Relaxed structures from a DFT study of interstitial Si at the Si core of the Frank partial of vacancy type in SiC (P63mc)

They can include metastable forms and reference structures, such as a clean host or a free molecule. Learned potentials proposed many of the starting structures, and made any amorphous part.

The defect in the perfect supercell (C384Si385, charge +1, net moment 1 μB), relaxed in r2SCAN:
769
Lattice="15.992 -20.1532 0 15.992 20.1532 0 0 0 12.3107" pbc="T T T"
C 17.837 -15.682 0.006
Si 16.003 -15.158 0.003
Si 14.22 -12.61 -0.001
Si 19.562 -12.586 -0.001
C 8.883 -10.702 -0.001
Si 10.661 -10.081 -0.001
Si 21.328 -10.075 -0.001
C 10.662 -8.192 -0.001
C 15.992 -8.196 -0.001
C 21.323 -8.189 0
Si 7.109 -7.558 0
Si 12.439 -7.563 -0.001
Si 17.768 -7.561 -0.001
Si 23.099 -7.559 0
C 7.109 -5.662 -0.001
C 12.44 -5.668 -0.001
C 17.767 -5.668 -0.001
C 23.095 -5.666 0.001
Si 5.335 -5.039 0.002
Si 10.665 -5.042 -0.001
Si 15.991 -5.043 -0.001
Si 21.317 -5.042 0
Si 26.642 -5.047 0.002
C 10.666 -3.153 -0.001
C 15.991 -3.155 -0.001
C 21.315 -3.154 0
C 26.636 -3.159 0.002
C 5.338 -3.148 0.002
Si 3.571 -2.52 0.015
Si 8.893 -2.521 0
Si 14.216 -2.523 -0.001
Si 19.538 -2.522 0
Si 24.857 -2.525 0.001
C 30.059 -0.729 0.005
C 3.59 -0.621 0.014
C 8.896 -0.625 0
C 14.217 -0.628 -0.001
C 19.536 -0.627 -0.001
C 24.847 -0.632 -0.001
Si 5.379 0.006 0.007
Si 10.675 -0.001 -0.001
Si 15.992 -0.002 -0.001
Si 21.309 -0.003 -0.001
Si 26.614 -0.01 0.001
C 5.391 1.89 0.007
C 10.68 1.888 -0.001
C 15.994 1.887 -0.001
C 21.31 1.887 -0.001
C 26.606 1.878 0
Si 7.161 2.523 0.002
Si 12.454 2.519 -0.001
Si 17.768 2.519 -0.001
Si 23.081 2.518 -0.001
Si 28.367 2.508 0.005
C 7.136 4.416 -0.001
C 12.45 4.415 -0.001
C 17.77 4.415 -0.001
Si 5.364 5.046 0
Si 10.677 5.04 -0.001
Si 15.996 5.04 -0.001
Si 21.317 5.039 -0.001
Si 26.637 5.035 -0.001
C 10.67 6.928 0
C 15.995 6.93 0
C 21.32 6.929 -0.001
Si 8.894 7.559 0
Si 14.219 7.559 0
Si 19.544 7.561 -0.001
Si 24.872 7.557 -0.001
C 8.888 9.452 0
C 14.217 9.455 0
C 19.545 9.457 0
Si 10.664 10.075 0
Si 15.993 10.079 0.001
Si 21.322 10.079 -0.001
C 10.659 11.962 0.001
C 15.992 11.971 0.001
C 21.322 11.97 -0.001
Si 12.434 12.59 0.001
Si 17.767 12.601 0.001
C 12.43 14.483 0.002
C 17.765 14.504 0.001
Si 15.986 15.117 0.001
C 15.973 17.03 0.006
Si 14.146 17.57 0.005
Si 31.762 -0.131 0.139
Si 2.341 2.697 0.058
Si 15.023 -17.661 1.549
C 15.1 -15.769 1.534
Si 13.318 -15.127 1.536
C 13.327 -13.239 1.536
C 18.675 -13.203 1.547
Si 11.548 -12.601 1.537
Si 16.885 -12.601 1.537
C 11.551 -10.707 1.537
C 16.883 -10.709 1.536
C 22.215 -10.7 1.539
Si 7.995 -10.078 1.538
Si 13.328 -10.085 1.537
Si 18.66 -10.079 1.539
C 7.996 -8.189 1.538
C 13.328 -8.196 1.537
C 18.657 -8.192 1.538
C 23.987 -8.19 1.539
Si 9.774 -7.56 1.538
Si 15.104 -7.563 1.538
Si 20.433 -7.559 1.539
Si 25.763 -7.561 1.54
C 9.775 -5.666 1.538
C 15.104 -5.669 1.538
C 20.431 -5.666 1.539
C 25.759 -5.667 1.542
Si 8 -5.041 1.539
Si 13.328 -5.044 1.538
Si 18.654 -5.042 1.538
Si 23.98 -5.043 1.54
C 8.003 -3.152 1.539
C 13.329 -3.155 1.538
C 18.653 -3.154 1.538
C 23.976 -3.155 1.541
C 2.663 -3.143 1.542
Si 6.231 -2.52 1.543
Si 11.555 -2.522 1.538
Si 16.878 -2.522 1.538
Si 22.199 -2.523 1.539
Si 27.513 -2.533 1.546
C 6.24 -0.625 1.545
C 11.557 -0.627 1.538
C 16.877 -0.628 1.538
C 22.194 -0.628 1.539
C 27.49 -0.639 1.549
Si 2.665 0.019 1.531
Si 8.019 0.001 1.542
Si 13.333 -0.002 1.538
Si 18.651 -0.002 1.538
Si 23.965 -0.004 1.54
C 8.03 1.889 1.544
C 13.337 1.887 1.538
C 18.652 1.887 1.538
C 23.963 1.885 1.54
Si 9.801 2.52 1.54
Si 15.11 2.519 1.538
Si 20.425 2.519 1.538
Si 25.733 2.515 1.543
C 4.479 4.423 1.545
C 9.792 4.415 1.539
C 15.11 4.415 1.538
C 20.431 4.415 1.538
C 25.753 4.41 1.538
Si 8.019 5.041 1.541
Si 13.336 5.039 1.538
Si 18.656 5.04 1.538
Si 23.977 5.038 1.538
C 8.007 6.928 1.539
C 13.333 6.928 1.539
C 18.657 6.93 1.538
C 23.984 6.926 1.538
Si 6.232 7.562 1.54
Si 11.557 7.559 1.539
Si 16.882 7.56 1.539
Si 22.207 7.559 1.538
C 11.553 9.453 1.539
C 16.881 9.457 1.539
C 22.21 9.455 1.538
Si 8 10.076 1.539
Si 13.329 10.076 1.54
Si 18.657 10.079 1.539
C 13.326 11.966 1.541
C 18.656 11.972 1.539
Si 15.102 12.596 1.54
Si 20.434 12.598 1.539
C 15.099 14.496 1.541
C 20.433 14.496 1.539
Si 13.311 15.095 1.55
Si 18.657 15.116 1.543
Si 18.702 -15.07 1.564
C 29.291 -3.179 1.558
C 0.868 -0.623 1.557
Si 29.245 -0.012 1.56
C 2.807 1.891 1.637
C 29.236 1.877 1.564
Si 4.549 2.529 1.584
Si 16.876 17.628 1.56
C 15.995 -18.266 3.058
Si 17.785 -17.621 3.079
C 17.78 -15.731 3.072
Si 15.993 -15.124 3.071
C 10.658 -13.229 3.076
C 15.994 -13.236 3.073
C 21.336 -13.221 3.081
Si 14.215 -12.602 3.075
Si 19.561 -12.582 3.086
C 8.883 -10.702 3.076
C 14.216 -10.709 3.076
C 19.552 -10.695 3.081
Si 10.661 -10.081 3.076
Si 15.993 -10.083 3.076
Si 21.328 -10.074 3.079
C 10.662 -8.193 3.076
C 15.992 -8.195 3.076
C 21.323 -8.188 3.078
Si 7.108 -7.558 3.077
Si 12.44 -7.563 3.076
Si 17.768 -7.561 3.077
Si 23.099 -7.558 3.078
C 7.108 -5.662 3.077
C 12.44 -5.668 3.077
C 17.767 -5.667 3.077
C 23.095 -5.665 3.079
Si 5.333 -5.039 3.079
Si 10.665 -5.043 3.077
Si 15.991 -5.043 3.077
Si 21.317 -5.042 3.078
Si 26.643 -5.046 3.082
C 10.666 -3.154 3.077
C 15.991 -3.155 3.077
C 21.314 -3.154 3.078
C 26.637 -3.158 3.085
C 5.334 -3.148 3.078
Si 3.56 -2.515 3.082
Si 8.894 -2.522 3.078
Si 14.217 -2.523 3.077
Si 19.538 -2.522 3.077
Si 24.858 -2.524 3.081
C 3.558 -0.621 3.069
C 8.899 -0.627 3.079
C 14.218 -0.628 3.076
C 19.536 -0.627 3.077
C 24.85 -0.63 3.082
C 30.189 -0.628 3.076
Si 5.35 0 3.081
Si 10.676 -0.002 3.078
Si 15.992 -0.002 3.076
Si 21.308 -0.002 3.078
Si 26.617 -0.004 3.087
Si 31.968 0.003 3.096
C 5.401 1.885 3.107
C 10.682 1.887 3.079
C 15.995 1.887 3.076
C 21.309 1.887 3.077
C 26.612 1.884 3.087
Si 7.159 2.52 3.092
Si 12.455 2.519 3.078
Si 17.767 2.52 3.076
Si 23.081 2.519 3.078
Si 28.38 2.515 3.09
C 7.133 4.416 3.081
C 12.451 4.415 3.078
C 17.77 4.415 3.076
C 23.091 4.414 3.076
C 28.419 4.409 3.078
Si 5.36 5.047 3.087
Si 10.677 5.039 3.078
Si 15.996 5.04 3.077
Si 21.316 5.039 3.076
Si 26.642 5.037 3.076
C 10.67 6.928 3.078
C 15.995 6.93 3.077
C 21.32 6.929 3.077
Si 8.895 7.559 3.078
Si 14.22 7.559 3.077
Si 19.544 7.561 3.077
Si 24.872 7.557 3.076
C 8.888 9.452 3.078
C 14.217 9.455 3.078
C 19.545 9.457 3.077
Si 10.664 10.075 3.078
Si 15.992 10.078 3.078
Si 21.322 10.078 3.077
C 10.659 11.962 3.079
C 15.991 11.97 3.079
C 21.322 11.968 3.077
Si 12.434 12.589 3.082
Si 17.768 12.598 3.079
C 12.429 14.481 3.087
C 17.766 14.495 3.079
Si 15.987 15.111 3.083
C 15.983 17.002 3.086
Si 14.2 17.626 3.082
Si 15.094 -17.631 4.604
C 15.102 -15.742 4.612
Si 13.319 -15.117 4.613
Si 18.67 -15.111 4.616
C 13.326 -13.231 4.614
C 18.665 -13.226 4.616
Si 11.547 -12.598 4.614
Si 16.884 -12.6 4.614
C 11.55 -10.705 4.615
C 16.883 -10.707 4.615
C 22.217 -10.699 4.617
Si 7.995 -10.078 4.615
Si 13.327 -10.082 4.615
Si 18.659 -10.076 4.617
C 7.996 -8.189 4.616
C 13.327 -8.195 4.615
C 18.656 -8.191 4.617
C 23.987 -8.189 4.617
Si 9.774 -7.561 4.615
Si 15.104 -7.563 4.616
Si 20.433 -7.559 4.616
Si 25.763 -7.56 4.618
C 9.775 -5.666 4.616
C 15.104 -5.669 4.616
C 20.43 -5.666 4.616
C 25.758 -5.667 4.62
Si 8 -5.042 4.616
Si 13.329 -5.044 4.616
Si 18.654 -5.042 4.616
Si 23.98 -5.042 4.618
C 8.002 -3.153 4.616
C 13.329 -3.155 4.616
C 18.652 -3.154 4.616
C 23.976 -3.154 4.619
C 29.309 -3.151 4.622
C 2.664 -3.147 4.617
Si 6.228 -2.521 4.617
Si 11.556 -2.523 4.615
Si 16.877 -2.522 4.616
Si 22.198 -2.522 4.617
Si 27.527 -2.522 4.619
C 0.887 -0.622 4.62
C 6.233 -0.628 4.617
C 11.56 -0.628 4.615
C 16.876 -0.628 4.615
C 22.194 -0.627 4.617
C 27.525 -0.627 4.618
Si 2.671 0.004 4.608
Si 8.015 -0.002 4.617
Si 13.335 -0.003 4.615
Si 18.65 -0.002 4.615
Si 23.965 -0.002 4.619
Si 29.299 -0.001 4.618
C 2.677 1.891 4.612
C 8.033 1.886 4.624
C 13.34 1.887 4.615
C 18.651 1.888 4.615
C 23.963 1.887 4.618
C 29.306 1.886 4.613
Si 4.467 2.521 4.616
Si 9.803 2.519 4.62
Si 15.112 2.519 4.615
Si 20.422 2.52 4.615
Si 25.734 2.519 4.618
C 4.456 4.415 4.615
C 9.791 4.415 4.618
C 15.111 4.415 4.616
C 20.43 4.415 4.615
C 25.753 4.413 4.615
Si 8.018 5.041 4.619
Si 13.338 5.039 4.616
Si 18.655 5.04 4.615
Si 23.977 5.039 4.615
C 8.008 6.929 4.617
C 13.333 6.928 4.616
C 18.657 6.93 4.616
C 23.984 6.927 4.615
Si 6.232 7.562 4.618
Si 11.558 7.559 4.616
Si 16.881 7.561 4.616
Si 22.207 7.559 4.615
C 11.554 9.453 4.617
C 16.881 9.457 4.617
C 22.21 9.455 4.616
Si 8.001 10.077 4.617
Si 13.329 10.075 4.618
Si 18.657 10.079 4.617
C 13.327 11.964 4.619
C 18.657 11.969 4.617
Si 15.101 12.596 4.619
Si 20.434 12.597 4.617
C 15.099 14.493 4.622
C 20.433 14.493 4.617
Si 13.319 15.111 4.621
Si 18.658 15.115 4.617
Si 16.878 17.635 4.622
C 15.992 -18.263 6.146
Si 17.775 -17.63 6.136
C 3.562 -0.622 6.147
Si 5.347 0 6.15
Si 31.976 0.003 6.149
Si 28.409 2.52 6.146
C 17.774 -15.739 6.153
Si 15.993 -15.117 6.151
C 10.658 -13.228 6.153
C 15.994 -13.232 6.154
C 21.332 -13.225 6.154
Si 14.214 -12.599 6.153
Si 19.555 -12.593 6.154
C 8.883 -10.701 6.154
C 14.216 -10.707 6.154
C 19.549 -10.702 6.155
Si 10.661 -10.08 6.154
Si 15.993 -10.082 6.154
Si 21.326 -10.076 6.155
C 10.662 -8.192 6.154
C 15.992 -8.195 6.155
C 21.322 -8.19 6.155
Si 7.109 -7.558 6.155
Si 12.44 -7.562 6.154
Si 17.768 -7.56 6.155
Si 23.097 -7.559 6.155
C 7.109 -5.663 6.155
C 12.44 -5.668 6.155
C 17.767 -5.667 6.155
C 23.093 -5.666 6.155
Si 5.333 -5.04 6.154
Si 10.665 -5.043 6.154
Si 15.991 -5.043 6.155
Si 21.316 -5.042 6.155
Si 26.645 -5.042 6.157
C 5.334 -3.15 6.155
C 10.667 -3.155 6.154
C 15.991 -3.155 6.155
C 21.313 -3.154 6.155
C 26.642 -3.153 6.157
Si 3.56 -2.518 6.151
Si 8.894 -2.523 6.154
Si 14.217 -2.523 6.155
Si 19.537 -2.522 6.155
Si 24.862 -2.522 6.156
C 8.901 -0.629 6.152
C 14.218 -0.628 6.154
C 19.534 -0.627 6.154
C 24.859 -0.627 6.154
C 30.199 -0.622 6.158
Si 10.678 -0.003 6.153
Si 15.992 -0.002 6.154
Si 21.306 -0.002 6.154
Si 26.631 -0.001 6.153
C 5.353 1.887 6.152
C 10.689 1.886 6.153
C 15.995 1.887 6.154
C 21.305 1.887 6.153
C 26.633 1.887 6.15
Si 7.137 2.519 6.152
Si 12.459 2.519 6.154
Si 17.767 2.52 6.154
Si 23.074 2.52 6.151
C 7.124 4.414 6.154
C 12.453 4.415 6.154
C 17.77 4.416 6.154
C 23.089 4.415 6.153
C 28.422 4.412 6.151
Si 5.348 5.041 6.152
Si 10.679 5.04 6.154
Si 15.996 5.04 6.155
Si 21.315 5.04 6.154
Si 26.642 5.038 6.152
C 10.672 6.928 6.155
C 15.995 6.929 6.155
C 21.319 6.93 6.154
Si 8.897 7.561 6.154
Si 14.22 7.559 6.155
Si 19.544 7.561 6.155
Si 24.872 7.558 6.154
C 8.89 9.454 6.155
C 14.218 9.454 6.156
C 19.544 9.457 6.156
Si 10.666 10.076 6.155
Si 15.992 10.079 6.157
Si 21.322 10.078 6.155
C 10.662 11.964 6.156
C 15.991 11.971 6.159
C 21.322 11.968 6.155
Si 12.437 12.595 6.157
Si 17.768 12.598 6.156
C 12.434 14.49 6.159
C 17.766 14.495 6.156
Si 15.989 15.117 6.158
C 15.988 17.008 6.162
Si 14.206 17.634 6.158
Si 15.073 -17.631 7.665
C 15.1 -15.747 7.693
Si 13.315 -15.117 7.69
Si 18.674 -15.107 7.685
C 13.325 -13.232 7.692
C 18.665 -13.226 7.692
Si 11.546 -12.598 7.692
Si 16.883 -12.601 7.693
C 11.55 -10.705 7.693
C 16.882 -10.709 7.694
C 22.217 -10.699 7.692
Si 7.995 -10.077 7.693
Si 13.327 -10.082 7.693
Si 18.659 -10.078 7.693
C 7.996 -8.189 7.694
C 13.327 -8.195 7.694
C 18.656 -8.192 7.693
C 23.987 -8.19 7.694
Si 9.774 -7.561 7.693
Si 15.104 -7.563 7.694
Si 20.433 -7.559 7.694
Si 25.762 -7.56 7.694
C 9.775 -5.666 7.694
C 15.104 -5.669 7.694
C 20.43 -5.666 7.694
C 25.757 -5.667 7.693
Si 8.001 -5.042 7.693
Si 13.328 -5.044 7.694
Si 18.654 -5.042 7.694
Si 23.979 -5.043 7.693
C 8.003 -3.153 7.693
C 13.329 -3.155 7.693
C 18.652 -3.154 7.694
C 23.975 -3.155 7.692
C 2.665 -3.147 7.691
C 29.31 -3.149 7.697
Si 6.231 -2.522 7.689
Si 11.556 -2.523 7.693
Si 16.877 -2.522 7.694
Si 22.198 -2.522 7.693
Si 27.525 -2.522 7.694
C 0.893 -0.619 7.69
C 6.241 -0.628 7.683
C 11.559 -0.628 7.693
C 16.877 -0.627 7.694
C 22.193 -0.628 7.691
C 27.521 -0.627 7.692
Si 2.675 0.005 7.676
Si 8.021 -0.001 7.686
Si 13.334 -0.002 7.693
Si 18.65 -0.002 7.693
Si 23.964 -0.002 7.689
Si 29.291 0.001 7.688
C 2.684 1.889 7.666
C 8.038 1.887 7.68
C 13.339 1.887 7.693
C 18.651 1.887 7.693
C 23.958 1.886 7.684
C 29.292 1.888 7.687
Si 4.48 2.524 7.687
Si 9.806 2.52 7.686
Si 15.111 2.519 7.694
Si 20.423 2.52 7.693
Si 25.725 2.519 7.679
C 4.457 4.416 7.692
C 9.793 4.415 7.691
C 15.111 4.415 7.694
C 20.43 4.415 7.693
C 25.751 4.414 7.688
Si 8.019 5.042 7.689
Si 13.337 5.039 7.693
Si 18.656 5.04 7.693
Si 23.975 5.04 7.691
C 8.008 6.929 7.691
C 13.333 6.929 7.694
C 18.657 6.93 7.694
C 23.983 6.928 7.692
Si 6.233 7.562 7.69
Si 11.558 7.559 7.694
Si 16.882 7.561 7.694
Si 22.207 7.56 7.693
C 11.554 9.454 7.694
C 16.881 9.457 7.695
C 22.209 9.455 7.694
Si 8.001 10.077 7.693
Si 13.33 10.077 7.694
Si 18.657 10.08 7.695
C 13.329 11.967 7.695
C 18.656 11.972 7.696
Si 15.104 12.602 7.699
Si 20.435 12.597 7.694
C 15.103 14.506 7.703
C 20.434 14.494 7.694
Si 13.318 15.113 7.697
Si 18.658 15.114 7.692
Si 16.883 17.638 7.692
Si 17.816 -17.591 9.175
C 17.781 -15.73 9.238
Si 15.987 -15.128 9.235
C 10.655 -13.228 9.231
C 15.993 -13.242 9.235
C 21.337 -13.221 9.228
Si 14.214 -12.602 9.232
Si 19.561 -12.586 9.225
C 8.883 -10.701 9.232
C 14.217 -10.71 9.232
C 19.552 -10.698 9.23
Si 10.661 -10.08 9.232
Si 15.993 -10.083 9.233
Si 21.328 -10.075 9.231
C 10.662 -8.192 9.232
C 15.992 -8.196 9.233
C 21.323 -8.189 9.232
Si 7.109 -7.558 9.233
Si 12.439 -7.563 9.233
Si 17.768 -7.561 9.232
Si 23.098 -7.559 9.233
C 7.109 -5.663 9.233
C 12.44 -5.668 9.232
C 17.767 -5.667 9.233
C 23.094 -5.666 9.233
Si 5.336 -5.041 9.232
Si 10.665 -5.043 9.232
Si 15.991 -5.043 9.232
Si 21.317 -5.042 9.233
Si 26.642 -5.046 9.231
C 5.338 -3.151 9.232
C 10.666 -3.154 9.232
C 15.991 -3.155 9.232
C 21.314 -3.154 9.232
C 26.635 -3.158 9.228
Si 3.569 -2.529 9.217
Si 8.893 -2.521 9.231
Si 14.216 -2.523 9.232
Si 19.538 -2.522 9.232
Si 24.857 -2.525 9.23
C 3.589 -0.637 9.195
C 8.898 -0.626 9.23
C 14.217 -0.628 9.232
C 19.536 -0.627 9.232
C 24.847 -0.631 9.227
C 30.178 -0.624 9.239
Si 5.38 0.007 9.217
Si 10.676 -0.002 9.231
Si 15.992 -0.002 9.232
Si 21.308 -0.002 9.231
Si 26.613 -0.005 9.223
Si 31.936 0 9.174
C 5.415 1.89 9.198
C 10.682 1.887 9.23
C 15.995 1.887 9.233
C 21.309 1.887 9.231
C 26.591 1.883 9.209
Si 7.169 2.523 9.212
Si 12.455 2.519 9.231
Si 17.768 2.52 9.232
Si 23.08 2.519 9.228
Si 28.344 2.519 9.195
C 7.137 4.417 9.226
C 12.451 4.415 9.232
C 17.77 4.415 9.232
C 23.091 4.414 9.23
C 28.412 4.411 9.225
Si 5.364 5.048 9.22
Si 10.678 5.04 9.231
Si 15.996 5.04 9.233
Si 21.316 5.039 9.232
Si 26.635 5.039 9.228
C 10.67 6.928 9.232
C 15.995 6.93 9.233
C 21.32 6.929 9.232
Si 8.895 7.56 9.231
Si 14.22 7.56 9.233
Si 19.544 7.561 9.233
Si 24.87 7.558 9.232
C 8.888 9.453 9.232
C 14.218 9.456 9.233
C 19.545 9.457 9.233
Si 10.664 10.075 9.233
Si 15.993 10.079 9.234
Si 21.322 10.079 9.233
C 10.66 11.962 9.233
C 15.992 11.972 9.235
C 21.322 11.97 9.234
Si 12.434 12.591 9.231
Si 17.768 12.602 9.235
C 12.428 14.482 9.229
C 17.767 14.505 9.236
Si 15.992 15.127 9.244
Si 14.192 17.631 9.238
C 15.979 -18.271 9.252
C 15.993 17.047 9.253
C 2.869 1.864 10.63
Si 14.887 -17.624 10.744
C 29.166 1.871 10.721
Si 4.575 2.532 10.739
C 15.084 -15.763 10.774
Si 13.301 -15.115 10.771
Si 18.704 -15.086 10.76
C 13.323 -13.233 10.77
C 18.675 -13.214 10.763
Si 11.544 -12.598 10.771
Si 16.887 -12.605 10.771
C 11.55 -10.705 10.771
C 16.883 -10.711 10.771
C 22.216 -10.7 10.771
Si 7.995 -10.078 10.771
Si 13.328 -10.085 10.771
Si 18.66 -10.079 10.77
C 7.996 -8.189 10.772
C 13.328 -8.196 10.771
C 18.657 -8.193 10.771
C 23.987 -8.19 10.772
Si 9.774 -7.56 10.771
Si 15.104 -7.563 10.771
Si 20.433 -7.559 10.771
Si 25.762 -7.561 10.772
C 9.775 -5.665 10.771
C 15.104 -5.669 10.771
C 20.431 -5.666 10.772
C 25.758 -5.667 10.772
Si 8.001 -5.041 10.771
Si 13.328 -5.043 10.771
Si 18.654 -5.042 10.771
Si 23.98 -5.043 10.772
C 8.002 -3.151 10.771
C 13.329 -3.155 10.771
C 18.653 -3.154 10.771
C 23.976 -3.155 10.771
C 29.29 -3.176 10.76
C 2.662 -3.111 10.777
Si 6.23 -2.52 10.771
Si 11.555 -2.522 10.771
Si 16.878 -2.522 10.771
Si 22.198 -2.523 10.771
Si 27.51 -2.534 10.768
C 6.236 -0.623 10.768
C 11.557 -0.627 10.771
C 16.877 -0.628 10.771
C 22.194 -0.628 10.77
C 27.49 -0.641 10.762
C 0.882 -0.446 10.808
Si 2.824 -0.044 10.755
Si 8.019 0.002 10.769
Si 13.333 -0.002 10.771
Si 18.651 -0.002 10.771
Si 23.964 -0.004 10.769
Si 29.244 -0.015 10.764
C 8.03 1.89 10.766
C 13.337 1.887 10.771
C 18.652 1.887 10.771
C 23.962 1.884 10.768
Si 9.802 2.521 10.769
Si 15.11 2.519 10.771
Si 20.425 2.519 10.771
Si 25.73 2.516 10.765
C 4.484 4.419 10.76
C 9.792 4.415 10.77
C 15.11 4.415 10.771
C 20.431 4.415 10.771
C 25.753 4.411 10.768
Si 8.02 5.042 10.769
Si 13.336 5.039 10.771
Si 18.656 5.04 10.771
Si 23.977 5.038 10.77
C 8.007 6.929 10.77
C 13.333 6.929 10.771
C 18.657 6.93 10.771
C 23.983 6.926 10.771
Si 6.232 7.562 10.769
Si 11.557 7.559 10.771
Si 16.882 7.561 10.772
Si 22.207 7.559 10.771
C 11.553 9.454 10.772
C 16.881 9.458 10.772
C 22.21 9.455 10.772
Si 8 10.076 10.771
Si 13.329 10.077 10.772
Si 18.657 10.08 10.772
C 13.326 11.967 10.772
C 18.656 11.973 10.773
Si 15.102 12.598 10.773
Si 20.433 12.601 10.772
C 15.098 14.499 10.774
C 20.43 14.504 10.773
Si 13.309 15.096 10.767
Si 18.653 15.125 10.774
Si 16.879 17.651 10.797
Si 16.979 -18.663 11.32
C 15.488 -18.463 12.287
C 16.003 -13.257 12.308
C 10.657 -13.231 12.309
C 21.337 -13.223 12.309
C 14.219 -10.714 12.309
C 19.552 -10.698 12.309
Si 15.994 -10.083 12.309
C 23.092 4.413 12.309
C 28.414 4.404 12.309
